Relaxed surfaces of N2Sr3 (R-3c)

Miller indices refer to the conventional cell with roughly a = 6.6 Å, c = 17.7 Å. A slab's termination, or an adsorbate's site, needn't be the most stable one. Unless it was free, the lattice is the bulk crystal's, which may come from another functional.

A (0001) slab (12 N and 18 Sr atoms), relaxed in r2SCAN with the first 12 atoms held:
30
Lattice="6.6278 0 0 -3.3139 5.7399 0 0 0 32.4355" pbc="T T F"
N 0 0 12.891
N 0 3.827 13.622
Sr 4.646 0 14.737
Sr 0.991 1.716 14.737
Sr -2.323 4.024 14.737
N 3.314 1.913 15.852
N 0 0 16.583
Sr 2.323 0.197 17.698
Sr 5.295 1.913 17.698
Sr 2.323 3.629 17.698
N 0 3.827 18.813
N 3.314 1.913 19.545
Sr 4.361 0.063 8.772
Sr 1.188 1.932 8.772
Sr 4.393 3.745 8.772
N 0 0 9.644
N 0 3.827 9.82
N 3.314 1.913 10.226
Sr -0.914 1.936 11.553
Sr 2.094 3.98 11.553
Sr -1.18 5.563 11.553
Sr 1.18 2.09 20.882
Sr -2.094 3.673 20.882
Sr 0.914 5.717 20.882
N 0 0 22.209
N 0 3.827 22.616
N 3.314 1.913 22.792
Sr -1.047 1.85 23.663
Sr 2.235 3.908 23.663
Sr -1.188 5.722 23.663

A (01-12) slab (12 N and 18 Sr atoms), relaxed in r2SCAN:
30
Lattice="6.6278 0 0 0 7.051 0 0 0 27.9249" pbc="T T F"
Sr 4.299 1.469 7.787
Sr 5.643 4.994 7.787
N 6.414 2.588 8.371
N 3.528 6.113 8.371
Sr 1.325 0.602 9.048
Sr 1.989 4.127 9.048
N 3.254 2.128 10.07
N 0.059 5.653 10.07
Sr 5.577 3.239 10.631
Sr 4.365 6.764 10.631
Sr 2.288 1.942 12.496
Sr 1.026 5.467 12.496
N 0.002 3 12.996
N 3.312 6.526 12.996
Sr 5.285 1.026 13.962
Sr 4.657 4.552 13.962
N 3.312 2.578 14.929
N 0.002 6.103 14.929
Sr 2.288 0.111 15.429
Sr 1.026 3.636 15.429
Sr 4.365 2.339 17.294
Sr 5.577 5.864 17.294
N 0.059 3.45 17.855
N 3.254 6.975 17.855
Sr 1.325 1.451 18.877
Sr 1.989 4.976 18.877
N 3.528 2.99 19.554
N 6.414 6.515 19.554
Sr 4.299 0.583 20.138
Sr 5.643 4.109 20.138

A (01-15) slab (16 N and 24 Sr atoms), relaxed in r2SCAN with the first 18 atoms held:
40
Lattice="6.6278 0 0 3.3139 11.2513 0 0 0 27.7811" pbc="T T F"
Sr 5.295 2.134 11.625
N 6.628 4.347 11.565
N 3.314 11.171 11.684
Sr 7.619 6.778 12.232
Sr 2.323 0.674 12.528
Sr 4.646 5.319 13.135
N 3.314 7.533 13.076
N 3.314 3.105 13.194
Sr 8.951 9.963 13.743
Sr 7.619 3.86 14.038
Sr 5.295 8.504 14.646
N 6.628 10.718 14.587
N 6.628 6.291 14.705
Sr 4.305 1.898 15.253
Sr 2.323 7.045 15.549
N 6.628 2.652 16.097
Sr 1.332 0.439 16.156
N 3.314 9.476 16.216
Sr 5.474 8.671 7.708
Sr 2.184 7.198 8.484
N 3.488 9.363 8.666
Sr 0.993 0.422 9.386
Sr 5.718 5.395 9.537
N 6.683 7.897 9.707
Sr 7.981 10.253 10.022
N 3.447 5.922 10.064
N 3.24 1.085 10.229
Sr 2.408 3.714 10.733
Sr 4.26 8.352 10.932
Sr 5.682 5.471 16.849
Sr 7.533 10.11 17.048
N 3.388 1.487 17.552
N 6.495 7.901 17.717
Sr 1.96 3.571 17.759
N 3.259 5.926 18.074
Sr 4.223 8.428 18.244
Sr 5.634 2.15 18.395
N 6.454 4.46 19.115
Sr 7.758 6.625 19.297
Sr 4.468 5.152 20.073

A (10-17) slab (20 N and 30 Sr atoms), relaxed in r2SCAN with the first 20 atoms held:
50
Lattice="6.6278 0 0 -3.3139 14.644 0 0 0 27.6393" pbc="T T F"
Sr 1.982 7.598 11.815
Sr 0.991 1.331 12.281
N 0 11.549 12.343
N 3.314 13.594 12.448
Sr -0.991 9.168 12.509
Sr 4.646 2.901 12.975
Sr 2.323 11.278 13.442
N 0 6.852 13.503
N 3.314 8.897 13.608
Sr 0.991 4.47 13.669
Sr -1.332 12.848 14.136
Sr 4.305 6.581 14.603
N 0 2.154 14.664
N 3.314 4.2 14.769
Sr 2.323 14.417 14.83
Sr 1.332 8.15 15.297
Sr 2.323 1.884 15.763
N 3.314 12.101 15.825
N 0 14.147 15.93
Sr 4.305 9.72 15.991
Sr 2.371 12.838 7.959
Sr 2.331 0.449 8.717
N 0.126 12.986 9.02
Sr 4.088 8.476 9.109
N 0 0.056 9.29
N 3.09 10.786 9.374
Sr 5.547 2.258 9.54
Sr 0.698 10.59 9.832
Sr 2.313 4.033 10.164
N -0.354 8.377 10.28
N 3.385 6.221 10.42
Sr -2.054 12.418 10.562
N 3.43 1.77 10.873
Sr -0.883 6.013 10.988
Sr 1.289 13.896 11.072
N 0.106 3.591 11.321
Sr 5.48 3.251 16.539
Sr 1.032 11.765 16.823
N 3.337 7.501 17.08
Sr 2.344 5.088 17.154
N 0.217 9.319 17.195
Sr -2.153 13.536 17.525
N 0.023 1.012 17.87
Sr -1.048 7.224 18.107
Sr 4.375 0.594 18.345
N 3.39 2.919 18.268
N -0.088 4.829 18.309
Sr 2.015 8.664 18.721
Sr 1.168 2.612 19.258
Sr 4.735 4.176 19.807
